Relaxed structures from a DFT study of As on N's site in Si3N4 (P63/m)

They can include metastable forms and reference structures, such as a clean host or a free molecule. Learned potentials proposed many of the starting structures, and made any amorphous part.

A periodic cell (AsN95Si72), relaxed in HSE06:
168
Lattice="0 -13.173 0 11.4082 -6.5865 0 -3.8027 6.5865 11.6245" pbc="T T T"
N 8.652 -15.37 0.718
Si 5.413 -14.688 0.715
Si 10.038 -14.331 0.721
N 5.247 -12.964 0.732
N 1.381 -11.198 0.732
N 8.962 -11.225 0.733
Si -0.209 -10.504 0.726
Si 7.38 -10.512 0.735
N 0.005 -8.787 0.724
N 4.796 -8.729 0.735
Si 1.591 -8.102 0.731
Si 6.203 -7.732 0.742
N 1.417 -6.376 0.726
N 9.013 -6.402 0.738
N 5.181 -4.614 0.72
Si 3.596 -3.905 0.723
N 3.819 -2.195 0.717
Si 2.448 -1.14 0.742
N 7.547 -8.795 0.781
Si 9.129 -8.134 0.774
N 1.008 -2.144 0.813
N 10.393 -17.594 2.18
Si 7.821 -15.854 2.155
N 6.236 -15.15 2.164
N 2.399 -13.374 2.201
N 10.011 -13.376 2.167
Si 5.185 -12.021 2.184
Si 2.215 -11.653 2.187
Si 9.812 -11.653 2.181
N 3.805 -10.977 2.175
N 6.581 -11.001 2.193
Si 4.007 -9.26 2.18
N 2.422 -8.559 2.181
N 10.006 -8.572 2.213
N 6.191 -6.782 2.19
Si 1.377 -5.426 2.178
Si 8.987 -5.439 2.182
Si 6.012 -5.06 2.179
N -0.005 -4.381 2.194
N 2.783 -4.408 2.171
N 7.607 -4.394 2.172
Si 0.198 -2.66 2.243
N 8.625 -15.341 3.593
Si 5.385 -14.697 3.608
Si 10.031 -14.326 3.616
N 5.208 -12.973 3.63
N 1.376 -11.195 3.637
N 8.976 -11.206 3.634
Si -0.211 -10.499 3.633
Si 7.391 -10.5 3.64
N -0.001 -8.784 3.63
N 4.821 -8.762 3.627
Si 1.59 -8.108 3.632
Si 6.221 -7.739 3.635
N 1.405 -6.382 3.625
N 9.01 -6.38 3.642
N 5.173 -4.611 3.628
Si 3.587 -3.909 3.625
N 3.793 -2.194 3.612
Si 2.417 -1.149 3.646
N 7.595 -8.783 3.655
Si 9.183 -8.107 3.659
N 1.01 -2.164 3.679
Si 7.806 -2.661 5.026
Si 5.184 -12.028 5.086
Si 2.213 -11.645 5.088
N 3.807 -10.981 5.083
N 6.589 -11.009 5.093
Si 4.021 -9.267 5.077
N 2.437 -8.559 5.079
N -1.397 -6.79 5.062
N 6.199 -6.789 5.086
Si 1.381 -5.434 5.077
Si 8.983 -5.424 5.089
Si -1.59 -5.069 5.081
Si 6.008 -5.064 5.08
N 0 -4.391 5.099
N 2.777 -4.414 5.07
N 7.601 -4.381 5.074
Si 0.199 -2.673 5.115
N -1.387 -1.974 5.104
N 6.206 -1.987 5.055
N 2.391 -0.193 5.091
N -1.017 2.178 5.089
N 8.616 -15.317 6.456
N 5.21 -12.99 6.531
N 1.38 -11.199 6.546
N 8.985 -11.201 6.537
Si -0.205 -10.492 6.539
Si 7.395 -10.504 6.544
N 0.019 -8.782 6.537
N 4.847 -8.784 6.522
Si 1.614 -8.101 6.532
Si -1.352 -7.728 6.522
Si 6.232 -7.744 6.533
N 1.445 -6.377 6.527
N 9.021 -6.374 6.543
N 5.159 -4.637 6.529
Si 3.576 -3.925 6.528
N 3.744 -2.209 6.487
Si 5.327 -1.548 6.493
Si 2.4 -1.144 6.536
N 7.607 -8.786 6.55
Si 9.192 -8.101 6.551
N 0.993 -2.141 6.553
Si 7.713 -2.697 7.833
N -1.145 -6.693 7.905
N 6.07 -2.113 7.92
Si 5.197 -12.057 7.995
N 3.824 -10.998 7.99
N 6.599 -11.026 7.998
Si 4.057 -9.288 7.976
N 2.494 -8.542 7.969
N 6.194 -6.803 7.99
Si 1.372 -5.425 7.976
Si 5.994 -5.08 7.985
Si -1.543 -5.012 7.972
N 2.785 -4.426 7.989
N 7.595 -4.408 7.965
N 0.034 -4.334 8.002
Si 0.213 -2.628 8.009
N -1.384 -1.959 8.003
N 2.406 -0.204 7.992
Si -2.418 1.163 7.993
Si 2.226 1.516 7.991
N -1.025 2.208 8
Si 7.414 -10.523 9.447
N 0.141 -8.796 9.44
N 4.848 -8.79 9.435
N 7.611 -8.798 9.448
Si 1.714 -8.108 9.437
Si 6.235 -7.754 9.44
Si -0.979 -7.531 9.444
N 1.381 -6.389 9.442
N -2.39 -4.618 9.447
N 5.164 -4.642 9.443
Si 3.581 -3.927 9.444
N 3.764 -2.216 9.446
Si 5.365 -1.585 9.446
As 8.296 -1.336 9.446
N -2.397 0.215 9.446
N 5.215 0.155 9.446
N 1.388 1.955 9.446
Si -0.185 2.681 9.444
N 1.004 -2.117 9.454
Si -2.219 -1.514 9.452
Si 2.425 -1.143 9.45
N 3.823 -10.998 10.893
N 6.6 -11.026 10.897
Si 4.056 -9.288 10.893
N 2.493 -8.542 10.905
N 6.196 -6.803 10.89
Si 1.372 -5.424 10.909
Si 5.995 -5.08 10.9
Si -1.542 -5.011 10.921
N 2.785 -4.425 10.898
N 7.595 -4.409 10.927
N 0.035 -4.333 10.894
Si 0.214 -2.628 10.9
N -1.382 -1.959 10.901
N 2.406 -0.204 10.91
Si 5.197 1.117 10.897
Si -2.418 1.162 10.899
Si 2.225 1.516 10.9
N -1.026 2.208 10.887
N -1.147 -6.692 10.983
N 6.07 -2.113 10.972
Si 7.712 -2.697 11.059

A periodic cell (AsN95Si72, charge +2), relaxed in HSE06:
168
Lattice="0 -13.173 0 11.4082 -6.5865 0 -3.8027 6.5865 11.6245" pbc="T T T"
N 8.684 -15.387 0.721
Si 5.807 -14.454 0.745
Si 10.049 -14.32 0.726
N 5.341 -12.832 0.718
N 8.954 -11.223 0.725
N 1.379 -11.131 0.721
Si -0.229 -10.483 0.726
Si 7.391 -10.484 0.719
N 0 -8.782 0.734
N 7.606 -8.782 0.716
N 4.817 -8.729 0.726
Si 1.588 -8.129 0.726
Si 9.187 -8.116 0.719
Si 6.238 -7.745 0.719
N 1.345 -6.413 0.721
N 9.045 -6.393 0.725
N 5.23 -4.795 0.718
Si 3.592 -4.388 0.745
N 0.838 -2.131 0.718
Si 2.009 -0.916 0.745
As 3.803 -2.195 1.184
N 10.401 -17.588 2.189
Si 7.946 -15.888 2.203
N 6.455 -15.012 2.218
N 9.989 -13.386 2.189
N 2.168 -13.25 2.218
Si 5.195 -11.932 2.191
Si 9.777 -11.669 2.183
Si 2.181 -11.52 2.203
N 3.798 -10.939 2.179
N 6.592 -10.943 2.195
Si 4.019 -9.219 2.184
N 9.984 -8.579 2.195
N 2.426 -8.544 2.189
N 6.24 -6.823 2.195
Si 1.281 -5.523 2.203
Si 9.02 -5.457 2.183
Si 6.082 -5.119 2.191
N 2.786 -4.67 2.217
N -0.03 -4.413 2.179
N 7.64 -4.405 2.179
Si 0.131 -2.707 2.191
N 3.803 -2.195 3.199
Si 5.497 -14.627 3.592
N 5.185 -12.942 3.614
N 8.97 -11.215 3.643
N 0 -8.782 3.649
N 4.816 -8.747 3.643
N 9.03 -6.383 3.643
N 5.213 -4.604 3.614
Si 3.597 -4.033 3.592
N 1.011 -2.211 3.615
Si 2.314 -1.098 3.592
N 8.7 -15.396 3.668
Si 10.053 -14.318 3.658
N 1.378 -11.112 3.668
Si -0.232 -10.481 3.657
Si 7.401 -10.486 3.652
N 7.606 -8.782 3.669
Si 1.587 -8.133 3.658
Si 9.183 -8.106 3.652
Si 6.232 -7.752 3.652
N 1.33 -6.423 3.668
Si 5.18 -12.003 5.093
Si 2.211 -11.628 5.09
N 3.803 -10.972 5.087
N 6.585 -10.998 5.091
Si 4.013 -9.253 5.096
N 2.428 -8.557 5.109
N -1.408 -6.791 5.109
N 6.196 -6.789 5.091
Si 1.36 -5.444 5.09
Si 8.993 -5.435 5.095
Si -1.598 -5.07 5.095
Si 6.028 -5.071 5.093
N -0.004 -4.393 5.086
N 2.786 -4.409 5.051
N 7.61 -4.393 5.086
Si 0.199 -2.684 5.093
Si 7.838 -2.686 5.09
N -1.372 -1.971 5.091
N 6.228 -1.969 5.051
N 2.394 -0.207 5.051
N -1.02 2.177 5.109
N 3.803 -2.195 6.41
N 8.619 -15.342 6.544
N 5.205 -12.968 6.529
N 1.372 -11.21 6.544
N 8.979 -11.208 6.545
Si 7.396 -10.498 6.544
N 4.817 -8.757 6.545
N 7.605 -8.782 6.546
Si 9.196 -8.105 6.544
Si 6.224 -7.742 6.544
N 1.417 -6.379 6.544
N 9.021 -6.379 6.545
N 5.18 -4.61 6.529
Si 3.597 -3.915 6.514
N 1.023 -2.18 6.529
Si 5.396 -1.513 6.514
Si 2.416 -1.156 6.514
Si -0.211 -10.5 6.56
N 0 -8.782 6.594
Si 1.593 -8.105 6.56
Si -1.383 -7.74 6.56
Si 5.185 -12.017 7.986
N 3.802 -10.979 7.989
N 6.586 -11.002 7.989
Si 4.015 -9.264 7.995
N 2.418 -8.558 8.023
N -1.403 -6.799 8.023
N 6.193 -6.788 7.989
Si 1.382 -5.424 7.985
Si -1.59 -5.063 7.994
Si 6.014 -5.068 7.986
N 0.002 -4.39 7.989
N 2.785 -4.402 7.964
N 7.604 -4.389 7.989
Si 0.209 -2.673 7.986
Si 7.809 -2.677 7.985
N -1.37 -1.968 7.989
N 6.223 -1.974 7.964
N 2.401 -0.21 7.964
Si -2.426 1.155 7.994
Si 2.217 1.515 7.985
N -1.015 2.186 8.023
Si 7.386 -10.489 9.436
N 4.86 -8.789 9.429
N 7.605 -8.782 9.45
Si 6.236 -7.738 9.437
N -2.423 -4.569 9.429
N 5.171 -4.623 9.433
Si 3.602 -3.9 9.411
N 1.016 -2.166 9.433
N 3.803 -2.195 9.366
Si -2.214 -1.531 9.436
Si 5.379 -1.517 9.411
Si 2.427 -1.169 9.411
N -2.437 0.187 9.429
N 5.221 0.203 9.433
Si 1.606 -8.083 9.478
Si -1.408 -7.739 9.478
N 1.402 -6.363 9.454
N 1.394 1.968 9.454
Si -0.199 2.651 9.478
N -2.796 4.396 9.454
N 0 -8.782 9.651
Si 5.21 -12.039 10.892
N 3.828 -10.995 10.898
N 6.596 -11.004 10.896
Si 4.093 -9.297 10.884
N 2.546 -8.49 10.893
N 6.186 -6.796 10.896
N -1.525 -6.723 10.893
Si 1.4 -5.356 10.866
Si 5.982 -5.079 10.892
Si -1.6 -4.978 10.884
N 0.003 -4.36 10.898
N 2.792 -4.353 10.867
N 7.577 -4.403 10.898
Si 7.742 -2.695 10.866
Si 0.216 -2.64 10.892
N -1.373 -1.958 10.896
N 6.177 -1.992 10.867
N 2.439 -0.24 10.867
Si -2.494 1.105 10.884
Si 2.266 1.467 10.866
N -1.021 2.041 10.893

A periodic cell (AsN95Si72, charge -4), relaxed in HSE06:
168
Lattice="0 -13.173 0 11.4082 -6.5865 0 -3.8027 6.5865 11.6245" pbc="T T T"
Si 9.193 -7.857 0.379
N 1.162 -2.383 0.637
N 8.627 -15.328 0.734
Si 5.42 -14.68 0.72
N 5.232 -12.952 0.715
N 1.378 -11.162 0.743
N 8.953 -11.244 0.704
Si 7.439 -10.44 0.724
N 0 -8.77 0.715
N 4.819 -8.762 0.723
N 7.635 -8.719 0.69
Si 1.596 -8.151 0.72
Si 6.229 -7.73 0.723
N 1.515 -6.434 0.71
N 5.181 -4.607 0.719
Si 3.597 -3.907 0.719
N 3.837 -2.191 0.718
Si 2.415 -1.205 0.71
Si 11.147 -17.077 0.765
Si 10.032 -14.278 0.783
As 10.783 -7.019 1.738
Si 8.989 -5.384 2.096
N 0.15 -4.458 2.118
N 10.298 -17.331 2.246
Si 7.832 -15.813 2.202
N 6.247 -15.079 2.174
N 2.416 -13.397 2.164
N 10.036 -13.301 2.192
Si 5.205 -11.991 2.165
Si 2.196 -11.662 2.18
N 3.799 -10.981 2.18
N 6.577 -10.94 2.169
Si 4.025 -9.263 2.187
N 2.433 -8.579 2.19
N 6.173 -6.766 2.168
Si 1.455 -5.477 2.16
Si 6.018 -5.028 2.192
N 2.856 -4.449 2.177
Si 0.167 -2.673 2.154
Si 9.851 -11.282 2.256
N 7.549 -4.304 2.282
N 9.893 -9.469 2.496
Si 9.27 -8.113 3.451
Si 5.402 -14.661 3.613
Si 10.041 -14.253 3.61
N 5.22 -12.935 3.622
N 1.35 -11.197 3.63
N 7.609 -8.77 3.634
N 4.828 -8.739 3.635
Si 1.61 -8.102 3.646
Si 6.27 -7.716 3.632
N 1.485 -6.387 3.642
Si 3.591 -3.904 3.636
N 1.095 -2.262 3.642
N 3.824 -2.185 3.626
Si 2.417 -1.18 3.621
N 8.624 -15.272 3.654
N 8.834 -11.405 3.732
Si 7.39 -10.48 3.655
Si -0.236 -10.433 3.656
N 0.021 -8.73 3.694
N 8.797 -6.341 3.666
N 5.165 -4.613 3.657
Si 0.177 -2.673 5.037
Si 5.173 -11.994 5.078
Si 2.194 -11.653 5.072
N 3.782 -10.967 5.071
N 6.537 -10.941 5.113
Si 4.029 -9.254 5.085
N 2.441 -8.56 5.104
N -1.354 -6.802 5.128
N 6.162 -6.777 5.104
Si 1.36 -5.421 5.073
Si 8.932 -5.421 5.068
Si -1.635 -5.102 5.112
Si 6.01 -5.049 5.098
N -0.041 -4.4 5.08
N 2.774 -4.407 5.093
N 7.579 -4.339 5.148
Si 7.817 -2.638 5.077
N -1.358 -1.891 5.063
N 6.228 -1.936 5.063
N 2.384 -0.205 5.071
N -1.041 2.187 5.098
N 8.633 -15.338 6.536
N 5.194 -12.951 6.51
N 1.363 -11.215 6.533
Si -0.225 -10.513 6.541
N 4.825 -8.762 6.549
N 7.613 -8.769 6.541
Si 1.597 -8.107 6.545
Si 9.207 -8.078 6.492
Si -1.363 -7.753 6.55
Si 6.23 -7.737 6.542
N 1.409 -6.379 6.538
N 8.991 -6.36 6.548
Si 3.581 -3.907 6.539
N 1.008 -2.195 6.522
N 3.793 -2.19 6.518
Si 5.384 -1.499 6.504
Si 2.399 -1.164 6.52
N 8.953 -11.223 6.574
Si 7.382 -10.48 6.557
N 0.013 -8.799 6.574
N 5.159 -4.623 6.556
N 6.231 -1.976 7.919
Si 5.18 -12.022 7.995
N 3.792 -10.977 7.964
N 6.571 -10.983 8.001
Si 4.02 -9.272 8.001
N 2.439 -8.547 7.998
N -1.394 -6.8 8.005
N 6.195 -6.809 8.008
Si 1.375 -5.433 7.991
Si -1.608 -5.076 8.013
Si 6.003 -5.081 8.005
N -0.012 -4.4 7.999
N 2.772 -4.406 7.993
N 7.594 -4.399 8.004
Si 0.2 -2.679 7.973
Si 7.808 -2.682 7.969
N -1.385 -1.98 7.969
N 2.367 -0.212 7.975
Si -2.433 1.144 7.999
Si 2.211 1.515 7.983
N -1.023 2.164 7.998
Si -1.382 -7.757 9.45
N 1.425 -6.381 9.448
N 5.153 -4.663 9.445
Si 3.598 -3.906 9.446
N 1.014 -2.185 9.43
N 3.804 -2.195 9.401
Si -2.223 -1.562 9.431
Si 5.408 -1.497 9.38
Si 2.425 -1.16 9.433
N -2.379 0.168 9.436
N 5.218 0.206 9.383
N 1.379 1.973 9.43
Si -0.206 2.666 9.443
N -2.755 4.371 9.404
Si 7.345 -10.554 9.499
N 0.013 -8.786 9.456
N 4.824 -8.792 9.455
N 7.594 -8.826 9.459
Si 1.609 -8.113 9.458
Si 6.225 -7.767 9.467
N -2.447 -4.641 9.464
N 6.248 -2.145 10.725
N 3.798 -11.031 10.901
Si 4.041 -9.328 10.924
N 2.454 -8.566 10.898
N -1.417 -6.802 10.901
N 6.203 -6.813 10.9
Si 1.396 -5.416 10.897
Si -1.609 -5.073 10.92
Si 6.006 -5.09 10.916
N 7.623 -4.472 10.864
N -0.004 -4.403 10.896
N 2.775 -4.369 10.899
Si 7.845 -2.762 10.858
Si 0.217 -2.686 10.891
N -1.375 -2.014 10.879
N 2.344 -0.21 10.882
Si -2.396 1.107 10.9
Si 2.215 1.522 10.896
N -0.99 2.134 10.883
N 6.558 -11.071 10.955
Si 5.144 0.938 11.165

A periodic cell (AsN95Si72, charge -3, net moment 1 μB), relaxed in HSE06:
168
Lattice="0 -13.173 0 11.4082 -6.5865 0 -3.8027 6.5865 11.6245" pbc="T T T"
Si 9.232 -7.963 0.591
Si 11.125 -17.127 0.73
N 8.603 -15.327 0.727
Si 5.407 -14.703 0.724
Si 10.029 -14.341 0.731
N 5.228 -12.971 0.723
N 8.962 -11.257 0.722
N 1.433 -11.066 0.724
Si 7.414 -10.477 0.732
N 0 -8.781 0.712
N 4.826 -8.769 0.725
N 7.612 -8.775 0.722
Si 1.582 -8.143 0.724
Si 6.249 -7.743 0.712
N 1.449 -6.406 0.728
N 5.176 -4.616 0.729
Si 3.596 -3.91 0.727
N 1.073 -2.318 0.711
N 3.804 -2.193 0.721
Si 2.395 -1.171 0.735
As 10.927 -6.542 1.154
Si 9.11 -5.399 2.072
Si 7.84 -15.864 2.191
N 6.236 -15.142 2.183
N 2.488 -13.374 2.181
N 10.009 -13.375 2.184
Si 5.183 -12.021 2.179
Si 2.194 -11.647 2.17
Si 9.817 -11.634 2.184
N 3.804 -10.98 2.188
N 6.586 -10.999 2.18
Si 4.018 -9.264 2.176
N 9.909 -8.862 2.223
N 2.438 -8.549 2.19
N 6.187 -6.791 2.17
Si 1.402 -5.445 2.171
Si 6.04 -5.057 2.177
N 0.021 -4.433 2.183
N 2.801 -4.421 2.182
N 7.605 -4.385 2.235
Si 0.162 -2.699 2.173
N 10.28 -17.244 2.276
Si 5.399 -14.694 3.627
Si 10.03 -14.305 3.642
N 5.223 -12.967 3.638
N 1.362 -11.184 3.632
Si 7.392 -10.498 3.633
N 4.819 -8.757 3.633
Si 1.62 -8.082 3.645
Si 9.193 -8.121 3.587
Si 6.23 -7.735 3.624
N 1.451 -6.364 3.64
N 8.999 -6.383 3.626
N 5.176 -4.622 3.636
Si 3.598 -3.916 3.632
N 1.02 -2.182 3.617
N 3.805 -2.2 3.637
Si 2.423 -1.158 3.619
N 8.606 -15.29 3.658
N 8.951 -11.258 3.653
Si -0.215 -10.416 3.662
N 7.586 -8.787 3.657
N 0.034 -8.713 3.712
Si 5.184 -12.018 5.092
Si 2.202 -11.649 5.076
N 3.798 -10.978 5.082
N 6.579 -10.99 5.09
Si 4.024 -9.264 5.087
N 2.446 -8.547 5.1
N -1.398 -6.783 5.112
N 6.185 -6.786 5.085
Si 1.379 -5.42 5.086
Si 8.989 -5.435 5.053
Si -1.6 -5.066 5.096
Si 6.02 -5.059 5.083
N -0.006 -4.386 5.086
N 2.783 -4.404 5.091
N 7.607 -4.38 5.104
Si 0.197 -2.664 5.065
Si 7.814 -2.664 5.089
N -1.382 -1.967 5.082
N 6.221 -1.972 5.087
N 2.384 -0.204 5.077
N -1.022 2.2 5.103
N 8.622 -15.34 6.547
N 5.212 -12.961 6.54
N 1.376 -11.2 6.538
N 8.973 -11.201 6.548
Si -0.213 -10.497 6.548
Si 7.389 -10.487 6.541
N 4.827 -8.763 6.54
N 7.61 -8.772 6.53
Si 1.595 -8.106 6.545
Si 9.2 -8.095 6.524
Si 6.228 -7.738 6.534
N 1.409 -6.378 6.539
N 9.023 -6.37 6.535
N 5.172 -4.618 6.538
Si 3.591 -3.905 6.541
N 1.015 -2.179 6.527
N 3.796 -2.19 6.531
Si 5.391 -1.511 6.539
Si 2.415 -1.152 6.532
N 0.003 -8.779 6.566
Si -1.38 -7.74 6.553
Si 5.203 -12.026 8.029
N 3.808 -10.982 7.982
N 6.583 -10.972 7.98
Si 4.021 -9.27 7.998
N 2.431 -8.559 7.993
N -1.416 -6.791 8.008
N 6.197 -6.794 7.986
Si 1.378 -5.433 7.995
Si -1.61 -5.063 8.007
Si 6.008 -5.071 7.991
N -0.008 -4.399 7.989
N 2.777 -4.41 7.989
N 7.602 -4.395 7.996
Si 0.209 -2.681 7.981
Si 7.803 -2.675 7.994
N -1.371 -1.972 7.977
N 6.22 -1.989 7.97
N 2.376 -0.205 7.983
Si -2.421 1.156 7.989
Si 2.219 1.524 7.993
N -1.021 2.18 7.998
N 4.812 -8.752 9.439
N 7.615 -8.763 9.414
Si 6.222 -7.746 9.447
N 1.418 -6.386 9.445
N 5.156 -4.657 9.435
Si 3.593 -3.907 9.448
N 1.017 -2.191 9.43
N 3.79 -2.196 9.42
Si -2.205 -1.526 9.435
Si 5.395 -1.516 9.45
Si 2.416 -1.156 9.44
N -2.366 0.198 9.434
N 5.271 0.195 9.434
N 1.373 1.975 9.435
Si -0.207 2.674 9.449
N -2.776 4.389 9.442
Si 7.353 -10.478 9.463
N 0 -8.778 9.454
Si 1.603 -8.117 9.457
Si -1.39 -7.744 9.462
N -2.446 -4.608 9.453
N 6.19 -2.193 10.807
N 3.795 -11.023 10.888
N 6.483 -10.868 10.86
Si 4.039 -9.333 10.902
N 2.44 -8.574 10.898
N -1.426 -6.786 10.911
N 6.197 -6.804 10.895
Si 1.393 -5.432 10.901
Si 6.009 -5.079 10.896
Si -1.601 -5.044 10.909
N 7.621 -4.455 10.887
N 0.009 -4.398 10.885
N 2.788 -4.406 10.899
Si 0.218 -2.678 10.895
Si 7.808 -2.74 10.884
N -1.363 -1.97 10.885
N 2.317 -0.214 10.882
Si -2.399 1.123 10.901
Si 2.221 1.519 10.897
N -1.004 2.156 10.895
Si 5.206 0.961 11.151

A periodic cell (AsN95Si72, charge -2), relaxed in HSE06:
168
Lattice="0 -13.173 0 11.4082 -6.5865 0 -3.8027 6.5865 11.6245" pbc="T T T"
N 8.625 -15.307 0.708
Si 10.033 -14.333 0.722
Si 2.353 -14.229 0.719
N 5.197 -12.957 0.724
N 1.419 -11.158 0.706
N 8.963 -11.241 0.727
Si -0.18 -10.499 0.733
Si 7.398 -10.513 0.73
N 0.013 -8.776 0.719
N 4.842 -8.78 0.711
N 7.64 -8.811 0.716
Si 1.602 -8.096 0.735
Si 9.212 -8.095 0.728
Si 6.268 -7.768 0.744
N 1.409 -6.366 0.73
N 9.04 -6.381 0.72
Si 3.396 -3.746 0.716
N 0.996 -2.147 0.717
N 3.722 -2.052 0.71
Si 5.39 -14.713 0.75
As 5.464 -4.355 1.074
N 10.498 -17.651 2.17
Si 7.836 -15.855 2.195
N 6.303 -14.977 2.212
N 10.024 -13.389 2.179
N 2.336 -13.324 2.189
Si 5.179 -12.013 2.176
Si 9.803 -11.677 2.177
Si 2.218 -11.598 2.18
N 3.816 -10.955 2.177
N 6.593 -11.008 2.184
Si 4.031 -9.232 2.187
N 2.407 -8.603 2.184
N 10.041 -8.566 2.178
N 6.236 -6.945 2.234
Si 1.361 -5.418 2.193
Si 8.971 -5.384 2.182
N -0.036 -4.394 2.176
N 7.766 -4.306 2.241
N 2.602 -4.219 2.224
Si 0.216 -2.685 2.18
Si 4.651 -6.043 2.384
Si 5.412 -14.655 3.632
Si 10.035 -14.325 3.643
N 5.175 -12.938 3.647
N 8.968 -11.26 3.634
N 1.399 -11.164 3.645
Si -0.204 -10.499 3.623
Si 7.403 -10.539 3.642
N 0.007 -8.778 3.642
Si 1.597 -8.101 3.632
Si 9.223 -8.104 3.634
N 1.391 -6.372 3.645
N 9.039 -6.397 3.63
N 3.81 -2.159 3.633
N 1.006 -2.148 3.635
Si 2.416 -1.131 3.621
N 8.624 -15.287 3.665
N 4.856 -8.829 3.668
N 7.666 -8.848 3.676
Si 6.293 -7.832 3.664
Si 3.513 -3.86 3.682
N 4.927 -4.808 3.766
Si 5.171 -12.014 5.098
Si 2.212 -11.649 5.078
N 3.796 -10.978 5.113
N 6.587 -11.016 5.099
Si 4.015 -9.268 5.101
N 2.437 -8.543 5.09
N -1.38 -6.789 5.102
N 6.239 -6.836 5.095
Si 1.348 -5.42 5.098
Si 8.953 -5.429 5.056
Si -1.6 -5.077 5.086
Si 5.967 -5.11 5.053
N -0.028 -4.383 5.082
N 7.562 -4.398 5.101
N 2.668 -4.317 5.14
Si 0.216 -2.671 5.087
Si 7.808 -2.686 5.071
N -1.365 -1.972 5.097
N 6.224 -1.966 5.087
N 2.389 -0.201 5.084
N -1.038 2.182 5.072
N 8.621 -15.354 6.535
N 5.209 -12.974 6.545
N 1.359 -11.21 6.514
N 8.971 -11.213 6.536
Si -0.227 -10.504 6.524
Si 7.392 -10.503 6.545
N 0 -8.788 6.541
Si 1.589 -8.107 6.54
Si 9.198 -8.099 6.537
Si -1.383 -7.749 6.538
Si 6.234 -7.749 6.548
N 1.4 -6.382 6.544
N 9.012 -6.376 6.531
Si 3.581 -3.921 6.549
N 1.013 -2.162 6.541
N 3.803 -2.203 6.539
Si 5.392 -1.528 6.536
Si 2.427 -1.162 6.526
N 4.825 -8.766 6.551
N 7.613 -8.793 6.559
N 5.156 -4.648 6.55
Si 2.205 1.508 7.948
Si 5.179 -12.024 7.997
N 3.796 -10.983 7.963
N 6.582 -10.998 7.997
Si 4.013 -9.264 7.998
N 2.427 -8.554 7.992
N -1.412 -6.792 7.989
N 6.212 -6.794 7.994
Si 1.374 -5.431 7.994
Si -1.591 -5.065 7.981
Si 6.009 -5.072 7.986
N -0.003 -4.387 7.975
N 2.775 -4.417 8.006
N 7.601 -4.393 8.001
Si 0.208 -2.67 7.986
Si 7.817 -2.68 7.984
N -1.372 -1.959 7.993
N 6.23 -1.985 7.984
N 2.412 -0.217 7.976
Si -2.425 1.156 7.983
N -1.025 2.179 7.982
Si 7.399 -10.489 9.443
N -0.001 -8.78 9.444
N 7.61 -8.777 9.445
N 4.823 -8.744 9.437
Si -1.387 -7.738 9.443
Si 6.229 -7.738 9.445
N 1.391 -6.377 9.443
N -2.416 -4.581 9.42
N 5.171 -4.638 9.446
Si 3.594 -3.928 9.448
N 1.022 -2.179 9.432
N 3.816 -2.22 9.42
Si -2.208 -1.515 9.447
Si 5.401 -1.531 9.438
Si 2.44 -1.183 9.425
N -2.396 0.208 9.441
N 5.24 0.191 9.438
N 1.363 1.935 9.381
Si -0.214 2.671 9.445
N -2.795 4.421 9.436
Si 1.592 -8.101 9.45
N 3.881 -10.977 10.759
Si 2.297 1.467 10.781
Si 5.227 -12.023 10.897
N 6.633 -11.008 10.899
Si 4.022 -9.258 10.9
N 2.441 -8.522 10.889
N 6.223 -6.79 10.892
N -1.469 -6.748 10.866
Si 1.379 -5.434 10.903
Si 6 -5.077 10.9
Si -1.585 -5.028 10.874
N 0.01 -4.38 10.871
N 2.786 -4.418 10.899
N 7.575 -4.386 10.904
Si 0.221 -2.667 10.894
Si 7.81 -2.675 10.889
N -1.363 -1.954 10.898
N 6.229 -1.977 10.89
N 2.449 -0.258 10.871
Si -2.457 1.161 10.891
N -1.133 2.259 10.856
